Relaxed surfaces of Hf2CN (P4/mmm)

Miller indices refer to the conventional cell with roughly a = 3.2 Å, c = 4.6 Å. A slab's termination, or an adsorbate's site, needn't be the most stable one. Unless it was free, the lattice is the bulk crystal's, which may come from another functional.

A (110) slab (7 C, 14 Hf and 7 N atoms), relaxed in r2SCAN:
28
Lattice="4.579 0 0 0 4.5845 0 0 0 28.7535" pbc="T T F"
C 2.289 0 7.437
Hf 0 0 7.621
N 0 2.292 7.553
Hf 2.289 2.292 7.586
N 0 0 9.762
Hf 2.289 0 9.827
Hf 0 2.292 9.835
C 2.289 2.292 9.75
Hf 0 0 12.059
C 2.289 0 12.091
N 0 2.292 12.117
Hf 2.289 2.292 12.086
N 0 0 14.377
Hf 2.289 0 14.377
Hf 0 2.292 14.377
C 2.289 2.292 14.377
N 0 2.292 16.636
Hf 0 0 16.695
C 2.289 0 16.662
Hf 2.289 2.292 16.667
Hf 2.289 0 18.927
Hf 0 2.292 18.919
N 0 0 18.991
C 2.289 2.292 19.003
Hf 0 0 21.132
N 0 2.292 21.2
Hf 2.289 2.292 21.168
C 2.289 0 21.317
